Relaxed surfaces of Hf4Ni2O (Fd-3m)

Miller indices refer to the conventional cell with roughly a = 12.1 Å. A slab's termination, or an adsorbate's site, needn't be the most stable one. Unless it was free, the lattice is the bulk crystal's, which may come from another functional.

A (110) slab (48 Hf, 24 Ni and 12 O atoms), relaxed in r2SCAN:
84
Lattice="8.5174 0 0 0 12.0455 0 0 0 27.7761" pbc="T T F"
O 6.388 9.438 7.623
Hf 2.129 8.901 7.916
Hf 4.835 10.607 8.148
Hf 7.941 10.607 8.148
Hf 0.62 1.605 8.165
Hf 3.639 1.605 8.165
Ni 6.388 4.348 8.783
Ni 2.129 6.694 8.974
Hf 6.388 0.908 9.534
Hf 2.129 3.89 9.53
Hf 6.388 8.356 9.494
O 0.047 0.017 9.635
O 4.212 0.017 9.635
Hf 4.471 5.944 9.567
Hf 8.305 5.944 9.567
Ni 4.638 3.259 9.696
Ni 8.138 3.259 9.696
Hf 2.129 11.326 9.663
Ni 0.484 8.611 9.774
Ni 3.774 8.611 9.774
Hf 4.835 10.553 11.21
Hf 7.942 10.553 11.21
Hf 0.563 1.486 11.256
Hf 3.695 1.486 11.256
Ni 6.388 5.645 11.278
Ni 2.129 6.415 11.295
O 6.388 9.025 11.731
O 2.129 3.035 11.757
Hf 6.388 3.024 11.767
Hf 2.129 9.114 11.847
Ni 6.388 0.409 12.174
Hf 4.786 7.536 12.245
Hf 7.99 7.536 12.245
Hf 0.549 4.536 12.273
Hf 3.71 4.536 12.273
Ni 2.129 11.698 12.431
Hf 4.354 0.039 13.888
Hf 8.423 0.039 13.888
Hf 2.129 2.284 13.888
Ni 4.776 2.681 13.888
Ni 8 2.681 13.888
Hf 6.388 5.307 13.888
O 0.006 6.041 13.888
O 4.253 6.041 13.888
Hf 2.129 6.776 13.888
Ni 0.453 9.433 13.888
Ni 3.806 9.433 13.888
Hf 6.388 9.732 13.888
Ni 2.129 11.698 15.345
Hf 0.549 4.536 15.503
Hf 3.71 4.536 15.503
Hf 4.786 7.536 15.531
Hf 7.99 7.536 15.531
Ni 6.388 0.409 15.602
Hf 2.129 9.114 15.929
O 2.129 3.035 16.019
Hf 6.388 3.024 16.01
O 6.388 9.025 16.045
Hf 0.563 1.486 16.52
Hf 3.695 1.486 16.52
Ni 6.388 5.645 16.498
Ni 2.129 6.415 16.481
Hf 4.835 10.553 16.566
Hf 7.942 10.553 16.566
Ni 0.484 8.611 18.002
Ni 3.774 8.611 18.002
O 0.047 0.017 18.142
O 4.212 0.017 18.142
Ni 4.638 3.259 18.08
Ni 8.138 3.259 18.08
Hf 2.129 11.326 18.114
Hf 6.388 0.908 18.242
Hf 2.129 3.89 18.246
Hf 4.471 5.944 18.209
Hf 8.305 5.944 18.209
Hf 6.388 8.356 18.282
Ni 2.129 6.694 18.802
Ni 6.388 4.348 18.993
Hf 0.62 1.605 19.612
Hf 3.639 1.605 19.612
Hf 4.835 10.607 19.628
Hf 7.941 10.607 19.628
Hf 2.129 8.901 19.86
O 6.388 9.438 20.153

A (100) slab (32 Hf, 16 Ni and 8 O atoms), relaxed in r2SCAN with the first 19 atoms held:
56
Lattice="8.5174 0 0 0 8.5174 0 0 0 26.6816" pbc="T T F"
Hf 6.388 4.259 11.254
Hf 4.798 1.59 12.017
Hf 7.978 1.59 12.017
Hf 4.798 6.928 12.017
Hf 7.978 6.928 12.017
Hf 2.129 0 12.78
Ni 2.129 2.644 13.159
Ni 2.129 5.874 13.159
O 0 0 13.523
O 4.259 0 13.523
Hf 0 4.259 13.523
Hf 4.259 4.259 13.523
Ni 6.388 2.644 13.887
Ni 6.388 5.874 13.887
Hf 6.388 0 14.265
Hf 0.54 1.59 15.028
Hf 3.719 1.59 15.028
Hf 0.54 6.928 15.028
Hf 3.719 6.928 15.028
Hf 0.178 0 7.715
Hf 4.08 0 7.715
O 0.081 4.259 7.753
O 4.178 4.259 7.753
Hf 2.129 4.259 8.154
Ni 2.129 1.373 8.367
Ni 2.129 7.145 8.367
Hf 4.792 2.707 8.929
Hf 7.984 2.707 8.929
Hf 4.792 5.81 8.929
Hf 7.984 5.81 8.929
Hf 6.388 0 9.769
Ni 0.656 0 10.186
Ni 3.603 0 10.186
O 6.388 2.095 10.485
O 6.388 6.422 10.485
Hf 2.129 2.329 10.636
Hf 2.129 6.188 10.636
Ni 0.383 4.259 10.942
Ni 3.875 4.259 10.942
Hf 2.129 4.259 15.856
Ni 4.655 4.259 16.178
Ni 8.122 4.259 16.178
Hf 6.388 2.303 16.391
Hf 6.388 6.215 16.391
O 2.129 2.135 16.543
O 2.129 6.383 16.543
Ni 4.885 0 16.914
Ni 7.891 0 16.914
Hf 2.129 0 17.244
Hf 0.429 2.63 18.075
Hf 3.83 2.63 18.075
Hf 0.429 5.887 18.075
Hf 3.83 5.887 18.075
Ni 6.388 1.549 18.628
Ni 6.388 6.968 18.628
Hf 6.388 4.259 18.845

A (111) slab (32 Hf, 16 Ni and 8 O atoms), relaxed in r2SCAN with the first 21 atoms held:
56
Lattice="8.5174 0 0 -4.2587 7.3763 0 0 0 27.3889" pbc="T T F"
Hf 0 2.459 11.406
Hf 4.259 2.459 11.406
O -2.129 6.147 11.406
Hf 2.129 6.147 11.406
Ni 2.129 3.688 12.514
Hf 2.129 0.606 12.716
Hf -0.54 5.229 12.716
Hf 4.798 5.229 12.716
Ni 4.773 0.297 12.934
Ni 8.003 0.297 12.934
Ni 6.388 3.094 12.934
Hf 0.54 2.77 14.454
Hf 3.719 2.77 14.454
Hf 2.129 5.524 14.454
O 2.129 1.229 14.883
Hf 6.388 1.229 14.883
O 0 4.918 14.883
O 4.259 4.918 14.883
Hf -2.129 4.311 15.312
Hf -3.719 7.065 15.312
Hf -0.54 7.065 15.312
Hf 2.129 0.585 7.642
Hf -0.558 5.24 7.642
Hf 4.817 5.24 7.642
O 0 0 7.838
O 4.259 0 7.838
O -2.129 3.688 7.838
Hf 2.129 3.688 8.145
Hf -0.6 2.112 8.288
Hf 4.859 2.112 8.288
Hf 2.129 6.84 8.288
Ni 2.129 1.781 9.892
Ni 0.477 4.642 9.892
Ni 3.781 4.642 9.892
Hf -2.129 4.285 10.115
Hf -3.742 7.078 10.115
Hf -0.517 7.078 10.115
Ni 6.388 1.229 10.292
Ni -0.472 2.186 16.706
Ni 4.731 2.186 16.706
Ni 2.129 6.692 16.706
Hf 2.129 1.811 17.136
Hf 0.504 4.627 17.136
Hf 3.755 4.627 17.136
Ni -2.129 6.147 17.322
Hf 4.556 0.172 18.308
Hf 8.22 0.172 18.308
Hf 6.388 3.345 18.308
O 2.129 3.688 18.398
Ni 2.129 0.578 19.371
Ni -0.564 5.243 19.371
Ni 4.823 5.243 19.371
Ni 6.388 1.229 19.841
Hf 0.547 2.775 19.76
Hf 3.712 2.775 19.76
Hf 2.129 5.515 19.76

A (211) slab (80 Hf, 40 Ni and 20 O atoms), relaxed in r2SCAN with the first 52 atoms held:
140
Lattice="8.5174 0 0 0 20.8633 0 0 0 27.2938" pbc="T T F"
Hf 4.798 4.787 11.5
Hf 7.978 4.787 11.5
Ni 4.773 11.96 11.485
Ni 8.003 11.96 11.485
Hf 4.798 20.435 11.5
Hf 7.978 20.435 11.5
Hf 2.129 6.526 11.794
Hf 2.129 11.742 11.794
Ni 2.129 18.915 11.823
Hf 2.129 3.477 12.418
O 6.388 3.477 12.418
Ni 6.388 9.323 12.418
O 2.129 13.909 12.418
Hf 6.388 13.909 12.418
Ni 6.388 18.495 12.418
Hf 2.129 0.429 13.041
Ni 2.129 8.903 13.012
Hf 2.129 16.076 13.041
Hf 4.798 2.167 13.335
Hf 7.978 2.167 13.335
Hf 4.798 7.383 13.335
Hf 7.978 7.383 13.335
Ni 4.773 15.858 13.35
Ni 8.003 15.858 13.35
O 0 0 13.647
O 4.259 0 13.647
Hf 0 10.432 13.647
Hf 4.259 10.432 13.647
Ni 0.515 5.006 13.944
Ni 3.744 5.006 13.944
Hf 0.54 13.48 13.958
Hf 3.719 13.48 13.958
Hf 0.54 18.696 13.958
Hf 3.719 18.696 13.958
Hf 6.388 4.787 14.253
Ni 6.388 11.96 14.282
Hf 6.388 20.435 14.253
Ni 2.129 2.369 14.876
Hf 2.129 6.954 14.876
O 6.388 6.954 14.876
Ni 2.129 11.54 14.876
O 2.129 17.386 14.876
Hf 6.388 17.386 14.876
Ni 6.388 1.949 15.47
Hf 6.388 9.122 15.499
Hf 6.388 14.338 15.499
Hf 0.54 0.429 15.794
Hf 3.719 0.429 15.794
Ni 0.515 8.903 15.809
Ni 3.744 8.903 15.809
Hf 0.54 16.076 15.794
Hf 3.719 16.076 15.794
Hf 6.388 6.885 7.647
O 6.388 17.219 7.736
Ni 6.388 2.37 7.995
Hf 2.129 9.038 8.197
Hf 4.723 0.484 8.418
Hf 8.053 0.484 8.418
Hf 2.129 14.307 8.396
Hf 4.822 16.134 8.483
Hf 7.954 16.134 8.483
Ni 4.846 8.784 8.617
Ni 7.93 8.784 8.617
O 4.262 13.9 8.642
O 8.515 13.9 8.642
Hf 0.052 3.53 8.721
Hf 4.207 3.53 8.721
Ni 2.129 2.069 8.853
Hf 0.58 6.577 9.042
Hf 3.678 6.577 9.042
Hf 0.546 11.764 9.071
Hf 3.712 11.764 9.071
Hf 6.388 13.532 9.219
Hf 6.388 18.759 9.159
Ni 6.388 4.979 9.296
Ni 0.471 18.96 9.342
Ni 3.788 18.96 9.342
Hf 6.388 10.509 9.894
Ni 2.129 16.294 9.905
O 6.388 0.03 9.972
Ni 2.129 4.573 9.959
O 2.129 10.413 9.95
Hf 2.129 20.824 10.055
Hf 6.388 2.171 10.55
Ni 6.388 15.741 10.549
Hf 6.388 7.434 10.592
Ni 0.512 2.005 10.869
Ni 3.747 2.005 10.869
Hf 0.538 9.139 10.899
Hf 3.721 9.139 10.899
Hf 0.505 14.328 10.905
Hf 3.754 14.328 10.905
O 0.008 6.949 11.193
O 4.251 6.949 11.193
Hf 4.35 17.37 11.211
Hf 8.426 17.37 11.211
Hf 0.065 3.494 16.087
Hf 4.194 3.494 16.087
O 0 13.922 16.125
O 4.259 13.922 16.125
Hf 4.761 6.537 16.406
Hf 8.015 6.537 16.406
Hf 4.787 11.732 16.413
Hf 7.99 11.732 16.413
Ni 4.81 18.942 16.403
Ni 7.966 18.942 16.403
Ni 2.129 5.077 16.722
Hf 2.129 18.695 16.741
Hf 2.129 13.464 16.844
Ni 6.388 4.665 17.096
Hf 6.388 0.242 17.34
Hf 2.129 10.256 17.277
O 6.388 10.381 17.341
Ni 6.388 16.237 17.295
O 2.129 20.83 17.347
Ni 2.129 16.015 17.855
Hf 2.129 2.17 18.009
Hf 2.129 7.282 18.094
Ni 4.553 1.897 18.155
Ni 8.223 1.897 18.155
Hf 4.816 9.027 18.245
Hf 7.96 9.027 18.245
Hf 4.828 14.288 18.282
Hf 7.948 14.288 18.282
Ni 6.388 18.89 18.394
Hf 4.376 17.395 18.482
Hf 8.4 17.395 18.482
Ni 0.626 11.887 18.571
Ni 3.633 11.887 18.571
O 4.264 6.947 18.662
O 8.512 6.947 18.662
Hf 0.591 4.731 18.912
Hf 3.667 4.731 18.912
Hf 0.455 20.392 18.897
Hf 3.804 20.392 18.897
Hf 6.388 6.366 19.029
Hf 6.388 3.28 19.112
Hf 6.388 11.722 19.056
Ni 2.129 18.476 19.264
O 6.388 13.691 19.539

A (331) slab (64 Hf, 32 Ni and 16 O atoms), relaxed in r2SCAN with the first 43 atoms held:
112
Lattice="8.5174 0 0 4.2587 18.5633 0 0 0 25.5528" pbc="T T F"
Hf 10.647 11.001 10.707
Ni 6.388 17.603 10.81
Ni 3.744 8.439 11.311
Ni 9.032 8.439 11.311
Hf 0.54 1.101 11.408
Hf 3.719 1.101 11.408
Hf 6.388 8.07 11.398
Hf 3.719 13.554 11.739
Hf 9.057 13.554 11.739
Hf 4.259 5.862 11.919
Hf 8.517 5.862 11.919
Hf 6.388 15.144 11.919
O 10.647 15.144 11.919
Hf 9.057 16.733 12.098
Hf 12.237 16.733 12.098
Hf 2.129 3.654 12.439
Hf 4.798 10.623 12.43
Hf 7.978 10.623 12.43
Ni 4.773 3.285 12.526
Ni 8.003 3.285 12.526
Ni 6.388 12.685 13.027
Hf 6.388 0.723 13.13
Ni 10.647 11.977 13.194
O 0 0 13.3
O 4.259 0 13.3
Hf 2.129 9.282 13.3
O 6.388 9.282 13.3
Ni 2.129 6.587 13.407
Hf 6.388 17.841 13.471
Ni 6.388 5.878 13.574
Ni 4.773 15.278 14.075
Ni 8.003 15.278 14.075
Hf 4.798 7.94 14.171
Hf 7.978 7.94 14.171
Hf 10.647 14.91 14.162
Hf 0.54 1.83 14.502
Hf 3.719 1.83 14.502
O 2.129 3.42 14.682
Hf 6.388 3.42 14.682
Hf 4.259 12.701 14.682
Hf 8.517 12.701 14.682
Hf 3.719 5.009 14.862
Hf 9.057 5.009 14.862
O 4.267 4.946 7.845
O 8.509 4.946 7.845
Hf 2.129 5.455 7.784
Hf 6.388 4.151 8.018
Ni 6.388 11.869 8.024
O 10.647 13.911 7.973
Hf 6.388 14.397 7.975
Ni 10.647 18.138 8.127
Ni 10.647 10.568 8.341
Ni 6.388 16.812 8.49
Hf 2.129 1.13 8.624
Hf 3.702 12.795 8.644
Hf 9.074 12.795 8.644
Ni 4.898 1.545 8.92
Ni 7.878 1.545 8.92
Hf 4.845 6.688 8.938
Hf 7.931 6.688 8.938
O 6.388 8.339 9.04
Hf 4.219 17.572 9.191
Hf 8.557 17.572 9.191
Hf 2.129 8.155 9.274
Hf 4.803 9.868 9.287
Hf 7.973 9.868 9.287
Hf 10.647 15.364 9.487
Hf 3.719 3.721 9.601
Hf 9.057 3.721 9.601
Ni 4.774 15.038 9.818
Ni 8.002 15.038 9.818
Ni 2.129 5.782 10.287
Ni 6.388 5.252 10.414
Hf 6.388 12.417 10.361
O 2.129 2.398 10.524
O 4.266 11.722 10.538
O 8.511 11.722 10.538
Hf 6.388 2.641 10.669
Ni 10.647 18.385 10.681
Hf 6.388 10.457 15.208
Hf 9.035 17.445 15.248
Hf 12.259 17.445 15.248
Ni 3.537 10.211 15.322
Ni 9.239 10.211 15.322
Ni 6.388 0.991 15.789
Hf 2.129 7.546 15.926
Hf 6.388 15.849 15.994
O 10.647 16.078 16.026
Ni 2.129 0.222 16.087
O 4.232 6.828 16.061
O 8.544 6.828 16.061
Hf 6.388 6.032 16.305
Ni 6.388 13.189 16.344
Ni 10.647 12.392 16.384
Ni 4.73 3.634 16.74
Ni 8.046 3.634 16.74
Hf 2.129 3.222 16.947
Hf 3.684 14.723 16.942
Hf 9.092 14.723 16.942
Hf 4.849 8.62 17.193
Hf 7.927 8.62 17.193
Hf 4.381 1.061 17.372
Hf 8.395 1.061 17.372
Hf 10.647 9.992 17.548
Hf 4.697 11.663 17.459
Hf 8.079 11.663 17.459
O 6.388 10.185 17.559
Ni 4.684 17.089 17.587
Ni 8.092 17.089 17.587
Hf 3.639 5.672 17.878
Hf 9.137 5.672 17.878
Hf 10.647 17.192 17.987

A (211) slab (80 Hf, 40 Ni and 20 O atoms), relaxed in r2SCAN with the first 47 atoms held:
140
Lattice="8.5174 0 0 0 20.8633 0 0 0 26.6997" pbc="T T F"
Ni 2.129 2.369 11.823
Hf 2.129 6.954 11.823
O 6.388 6.954 11.823
Ni 2.129 11.54 11.823
O 2.129 17.386 11.823
Hf 6.388 17.386 11.823
Ni 6.388 1.949 12.418
Hf 6.388 9.122 12.446
Hf 6.388 14.338 12.446
Hf 0.54 0.429 12.741
Hf 3.719 0.429 12.741
Hf 0.54 16.076 12.741
Hf 3.719 16.076 12.741
Ni 0.515 8.903 12.756
Ni 3.744 8.903 12.756
Hf 0 3.477 13.053
Hf 4.259 3.477 13.053
O 0 13.909 13.053
O 4.259 13.909 13.053
Ni 4.773 18.915 13.35
Ni 8.003 18.915 13.35
Hf 4.798 6.526 13.364
Hf 7.978 6.526 13.364
Hf 4.798 11.742 13.364
Hf 7.978 11.742 13.364
Ni 2.129 5.006 13.688
Hf 2.129 13.48 13.659
Hf 2.129 18.696 13.659
O 2.129 0 14.282
Hf 6.388 0 14.282
Ni 6.388 4.586 14.282
Hf 2.129 10.432 14.282
O 6.388 10.432 14.282
Ni 6.388 16.278 14.282
Hf 2.129 2.167 14.905
Hf 2.129 7.383 14.905
Ni 2.129 15.858 14.876
Ni 4.773 1.949 15.214
Ni 8.003 1.949 15.214
Hf 4.798 9.122 15.2
Hf 7.978 9.122 15.2
Hf 4.798 14.338 15.2
Hf 7.978 14.338 15.2
O 0 6.954 15.512
O 4.259 6.954 15.512
Hf 0 17.386 15.512
Hf 4.259 17.386 15.512
Hf 6.388 2.123 7.623
Hf 6.388 7.396 7.84
Hf 0.548 9.216 7.9
Hf 3.711 9.216 7.9
Hf 0.425 14.272 7.863
Hf 3.833 14.272 7.863
O 0.003 6.944 8.05
O 4.256 6.944 8.05
Ni 0.542 1.955 8.093
Ni 3.717 1.955 8.093
Hf 0.003 17.355 8.185
Hf 4.256 17.355 8.185
Ni 6.388 15.956 8.254
Hf 4.83 20.482 8.434
Hf 7.946 20.482 8.434
Hf 4.811 4.825 8.477
Hf 7.965 4.825 8.477
Hf 2.129 6.598 8.594
Hf 2.129 11.722 8.651
Ni 4.648 11.951 8.661
Ni 8.128 11.951 8.661
Ni 2.129 18.792 8.857
O 2.129 13.972 9.321
Ni 6.388 18.41 9.347
O 6.388 3.478 9.375
Hf 2.129 3.61 9.403
Ni 6.388 9.41 9.382
Hf 6.388 13.779 9.444
Hf 2.129 0.448 9.844
Ni 2.129 8.82 9.921
Hf 2.129 16.059 9.951
Hf 4.788 2.169 10.308
Hf 7.988 2.169 10.308
Hf 4.763 7.38 10.31
Hf 8.013 7.38 10.31
Ni 4.788 15.885 10.284
Ni 7.988 15.885 10.284
Hf 0.071 10.405 10.637
Hf 4.188 10.405 10.637
O 4.278 20.853 10.588
O 8.498 20.853 10.588
Ni 0.483 5.002 10.898
Ni 3.776 5.002 10.898
Hf 0.56 13.471 10.887
Hf 3.699 13.471 10.887
Hf 0.548 18.709 10.874
Hf 3.71 18.709 10.874
Hf 6.388 4.791 11.192
Hf 6.388 20.434 11.192
Ni 6.388 11.873 11.252
Hf 0.565 4.776 15.839
Hf 3.694 4.776 15.839
Ni 0.527 11.932 15.825
Ni 3.732 11.932 15.825
Hf 0.501 20.464 15.819
Hf 3.758 20.464 15.819
Hf 6.388 6.476 16.107
Hf 6.388 11.734 16.146
Ni 6.388 18.983 16.064
Hf 6.388 3.374 16.491
Ni 2.129 18.625 16.536
Ni 2.129 9.327 16.697
O 6.388 13.862 16.741
Hf 2.129 14.027 16.714
O 2.129 3.423 16.8
Ni 6.388 8.895 17.38
Hf 6.388 0.387 17.522
Ni 0.357 15.738 17.478
Ni 3.902 15.738 17.478
Hf 6.388 16.021 17.562
Hf 0.459 2.149 17.715
Hf 3.799 2.149 17.715
Hf 0.571 7.314 17.704
Hf 3.688 7.314 17.704
Ni 2.129 11.847 17.817
Hf 0.073 10.382 17.938
Hf 4.186 10.382 17.938
O 0.028 20.836 18.046
O 4.231 20.836 18.046
Ni 4.938 4.976 18.065
Ni 7.838 4.976 18.065
Hf 4.722 13.397 18.296
Hf 8.054 13.397 18.296
Hf 4.839 18.665 18.288
Hf 7.937 18.665 18.288
Hf 2.129 4.783 18.518
Hf 2.129 17.216 18.522
Hf 2.129 20.331 18.46
Ni 6.388 2.778 18.74
Ni 6.388 11.493 18.697
O 2.129 6.741 18.957
Hf 6.388 6.994 19.034
O 6.388 17.549 18.99

A (311) slab (48 Hf, 24 Ni and 12 O atoms), relaxed in r2SCAN with the first 33 atoms held:
84
Lattice="8.5174 0 0 -4.2587 14.1245 0 0 0 25.6592" pbc="T T F"
Hf 6.388 4.82 10.896
O 0 0 11.132
O 4.259 0 11.132
O -2.129 7.062 11.132
Hf 2.129 7.062 11.132
Hf -2.129 9.305 11.368
Ni 0.515 9.143 11.711
Ni 3.744 9.143 11.711
Hf -0.54 12.045 11.816
Hf 4.798 12.045 11.816
Hf 2.129 13.808 11.803
Ni 2.129 2.547 11.93
Ni 6.388 2.236 12.588
Hf -0.54 6.908 12.724
Hf 4.798 6.908 12.724
Hf 0 3.852 12.948
Hf 4.259 3.852 12.948
O -2.129 10.914 12.948
Hf 2.129 10.914 12.948
Hf 0.54 0.796 13.172
Hf 3.719 0.796 13.172
Ni 2.129 5.468 13.307
Ni 6.388 5.158 13.965
Hf 2.129 8.021 14.092
Hf -0.54 9.784 14.08
Hf 4.798 9.784 14.08
Ni 0.515 12.685 14.185
Ni 3.744 12.685 14.185
Hf -2.129 12.524 14.527
O 2.129 0.642 14.764
Hf 6.388 0.642 14.764
O 0 7.704 14.764
O 4.259 7.704 14.764
O 0.125 6.232 7.684
O 4.133 6.232 7.684
Hf -2.129 13.43 7.697
O 2.129 13.731 7.714
Hf 6.388 1.62 7.842
Hf -0.54 4.389 8.185
Hf 4.799 4.389 8.185
Hf 2.129 6.388 8.17
Ni 0.686 1.476 8.359
Ni 3.572 1.476 8.359
Ni -2.129 9.238 8.82
Hf 0.566 13.381 9.038
Hf 3.692 13.381 9.038
O 6.388 3.217 9.334
Hf -0.569 7.234 9.415
Hf 4.827 7.234 9.415
Ni 2.129 8.733 9.43
Hf 0.116 10.302 9.38
Hf 4.143 10.302 9.38
Hf 2.129 3.433 9.474
Ni -2.129 11.857 9.63
Ni 2.129 11.582 10.373
Hf 2.129 0.391 10.454
Hf -0.548 2.099 10.454
Hf 4.807 2.099 10.454
Ni 0.432 5.034 10.649
Ni 3.826 5.034 10.649
Hf 2.129 2.856 14.992
Ni -0.456 2.679 15.289
Ni 4.715 2.679 15.289
Hf 0.531 5.6 15.407
Hf 3.727 5.6 15.407
Ni 2.129 10.127 15.537
Hf -2.129 7.414 15.556
Ni -2.129 10.128 16.111
Hf 0.519 0.475 16.443
Hf 3.74 0.475 16.443
Hf 6.388 4.302 16.434
O 2.129 4.466 16.5
Hf 0.212 11.58 16.463
Hf 4.047 11.58 16.463
Hf 0.553 8.402 16.841
Hf 3.706 8.402 16.841
Ni 2.129 13.381 16.784
Ni -2.129 12.616 17.073
Ni -0.59 6.171 17.536
Ni 4.849 6.171 17.536
Hf 0.528 3.325 17.65
Hf 3.731 3.325 17.65
Hf 6.388 1.494 17.758
Hf 2.129 6.038 18.03

A (110) slab (48 Hf, 24 Ni and 12 O atoms), relaxed in r2SCAN with the first 38 atoms held:
84
Lattice="8.5174 0 0 0 12.0455 0 0 0 27.2616" pbc="T T F"
Hf 0.54 1.506 11.219
Hf 3.719 1.506 11.219
Ni 6.388 5.659 11.244
Ni 2.129 6.387 11.244
Hf 4.798 10.54 11.219
Hf 7.978 10.54 11.219
O 2.129 3.011 11.759
Hf 6.388 3.011 11.759
Hf 2.129 9.034 11.759
O 6.388 9.034 11.759
Ni 6.388 0.364 12.273
Hf 0.54 4.517 12.298
Hf 3.719 4.517 12.298
Hf 4.798 7.528 12.298
Hf 7.978 7.528 12.298
Ni 2.129 11.682 12.273
Hf 0 0 13.888
Hf 4.259 0 13.888
Hf 2.129 2.269 13.888
Ni 4.773 2.648 13.888
Ni 8.003 2.648 13.888
Hf 6.388 5.28 13.888
O 0 6.023 13.888
O 4.259 6.023 13.888
Hf 2.129 6.765 13.888
Ni 0.515 9.398 13.888
Ni 3.744 9.398 13.888
Hf 6.388 9.777 13.888
Ni 6.388 0.364 15.503
Hf 0.54 4.517 15.478
Hf 3.719 4.517 15.478
Hf 4.798 7.528 15.478
Hf 7.978 7.528 15.478
Ni 2.129 11.682 15.503
O 2.129 3.011 16.017
Hf 6.388 3.011 16.017
Hf 2.129 9.034 16.017
O 6.388 9.034 16.017
O 2.129 2.703 7.581
O 6.388 9.342 7.581
Hf 6.388 3.027 7.777
Hf 2.129 9.018 7.777
Hf 0.589 1.523 8.113
Hf 3.67 1.523 8.113
Hf 4.848 10.522 8.113
Hf 7.928 10.522 8.113
Ni 6.388 5.225 8.839
Ni 2.129 6.821 8.839
Hf 2.129 3.846 9.415
Hf 6.388 8.2 9.415
O 0 0 9.603
O 4.259 0 9.603
Hf 6.388 0.695 9.595
Hf 0 6.023 9.64
Hf 4.259 6.023 9.64
Hf 2.129 11.35 9.595
Ni 4.766 3.366 9.681
Ni 8.01 3.366 9.681
Ni 0.508 8.68 9.681
Ni 3.751 8.68 9.681
Hf 0.558 1.475 16.532
Hf 3.701 1.475 16.532
Ni 6.388 5.677 16.49
Ni 2.129 6.368 16.49
Hf 4.817 10.57 16.532
Hf 7.96 10.57 16.532
O 0 0 18.141
O 4.259 0 18.141
Ni 4.74 3.266 18.099
Ni 8.036 3.266 18.099
Hf 0 6.023 18.133
Hf 4.259 6.023 18.133
Ni 0.482 8.779 18.099
Ni 3.777 8.779 18.099
Hf 6.388 0.844 18.158
Hf 2.129 3.765 18.2
Hf 6.388 8.28 18.2
Hf 2.129 11.202 18.158
Ni 6.388 4.955 18.845
Ni 2.129 7.091 18.845
Hf 0.605 1.553 19.594
Hf 3.654 1.553 19.594
Hf 4.863 10.493 19.594
Hf 7.913 10.493 19.594

A (511) slab (80 Hf, 40 Ni and 20 O atoms), relaxed in r2SCAN with the first 44 atoms held:
140
Lattice="8.5174 0 0 -4.2587 22.1289 0 0 0 26.5907" pbc="T T F"
Ni -0.515 3.377 11.207
Ni 4.773 3.377 11.207
Hf 2.129 16.594 11.422
Hf 0.54 9.316 11.7
Hf 3.719 9.316 11.7
Ni -2.129 13.749 11.767
O 2.129 5.327 12.136
Hf 6.388 5.327 12.136
O 0 16.392 12.136
O 4.259 16.392 12.136
Ni 2.129 19.035 12.506
Hf 0.54 1.339 12.573
Hf 3.719 1.339 12.573
Hf -2.129 16.19 12.851
Ni -0.515 7.277 13.066
Ni 4.773 7.277 13.066
Hf 2.129 11.676 13.16
Hf 0.54 14.452 13.152
Hf 3.719 14.452 13.152
Ni -2.129 18.837 13.206
O 2.129 9.425 13.295
Hf 6.388 9.425 13.295
Hf 0 20.49 13.295
Hf 4.259 20.49 13.295
Ni 6.388 0.014 13.385
Hf 0.54 4.398 13.438
Hf 3.719 4.398 13.438
Hf 2.129 7.174 13.43
Ni -0.515 11.573 13.525
Ni 4.773 11.573 13.525
Hf 6.388 2.661 13.74
Hf 0.54 17.512 14.018
Hf 3.719 17.512 14.018
Ni -2.129 21.945 14.085
O 0 2.459 14.454
O 4.259 2.459 14.454
Hf -2.129 13.523 14.454
O 2.129 13.523 14.454
Ni 6.388 5.102 14.824
Hf 0.54 9.535 14.891
Hf 3.719 9.535 14.891
Hf 2.129 2.257 15.169
Ni -0.515 15.473 15.384
Ni 4.773 15.473 15.384
O 0.117 21.944 7.713
O 4.142 21.944 7.713
Hf -0.209 7.147 8.03
Hf 4.468 7.147 8.03
Hf 2.129 22.121 8.189
Ni 2.129 3.098 8.362
Hf -3.707 20.19 8.491
Hf -0.552 20.19 8.491
Hf 2.129 15.101 8.646
Hf -2.129 17.311 8.631
Ni 2.129 5.852 8.74
Hf -0.52 10.366 8.725
Hf 4.779 10.366 8.725
Hf -0.236 4.161 8.797
Hf 4.494 4.161 8.797
Hf -2.129 13.004 8.752
O -2.129 15.17 8.751
Ni 0.73 12.896 8.951
Ni 3.529 12.896 8.951
Ni 6.388 2.455 9.096
Ni 0.668 17.33 9.146
Ni 3.59 17.33 9.146
Hf 0.556 1.126 9.221
Hf 3.703 1.126 9.221
Ni 6.388 5.829 9.23
Hf 2.129 8.724 9.181
O 0.004 8.249 9.827
O 4.255 8.249 9.827
O -2.129 19.202 9.809
Hf 2.129 19.458 9.922
Ni 2.129 11.071 10.187
Hf -0.49 15.215 10.196
Hf 4.749 15.215 10.196
Hf 6.388 8.049 10.454
Hf 2.129 3.485 10.793
Hf 0.556 6.31 10.848
Hf 3.703 6.31 10.848
Ni 6.388 10.555 10.824
Ni 0.399 21.211 10.8
Ni 3.86 21.211 10.8
O 2.129 1.249 10.963
Ni 2.129 13.891 10.997
Hf 6.388 1.052 11.065
Hf -0.155 12.247 11.101
Hf 4.414 12.247 11.101
Hf -0.544 18.329 11.105
Hf 4.803 18.329 11.105
Hf -2.129 21.127 11.056
Hf 4.802 0.52 15.487
Hf 7.975 0.52 15.487
Hf -0.132 6.593 15.53
Hf 4.391 6.593 15.53
Hf -2.129 17.786 15.505
Hf 2.129 19.879 15.5
Ni 2.129 4.903 15.581
Ni 6.388 8.291 15.636
O 2.129 17.641 15.612
Hf 0.552 12.569 15.78
Hf 3.706 12.569 15.78
Hf 2.129 15.388 15.813
Ni -0.41 19.764 15.815
Ni 4.668 19.764 15.815
Hf 6.388 10.795 16.067
Hf -0.504 3.604 16.397
Hf 4.763 3.604 16.397
Ni 2.129 7.933 16.373
Hf -2.129 21.502 16.689
O 0.002 10.607 16.778
O 4.256 10.607 16.778
O 2.129 21.742 16.779
Ni -2.129 13.187 17.231
Hf 0.518 17.748 17.28
Hf 3.741 17.748 17.28
Ni 0.678 1.487 17.448
Ni 3.581 1.487 17.448
Ni -2.129 16.274 17.415
Hf 2.129 10.409 17.501
Ni 0.782 5.873 17.694
Ni 3.477 5.873 17.694
O 6.388 3.641 17.822
Ni 2.129 13.092 17.811
Hf 6.388 5.859 17.89
Hf -0.582 8.651 17.886
Hf 4.841 8.651 17.886
Hf -0.129 14.725 17.861
Hf 4.387 14.725 17.861
Hf 6.388 1.485 17.963
Hf 2.129 3.726 17.964
Hf 0.507 20.775 18.069
Hf 3.752 20.775 18.069
Ni 2.129 15.936 18.293
Hf -2.129 18.731 18.369
Hf -0.513 11.715 18.587
Hf 4.772 11.715 18.587
O 6.388 7.693 18.825
Hf 2.129 7.611 18.853
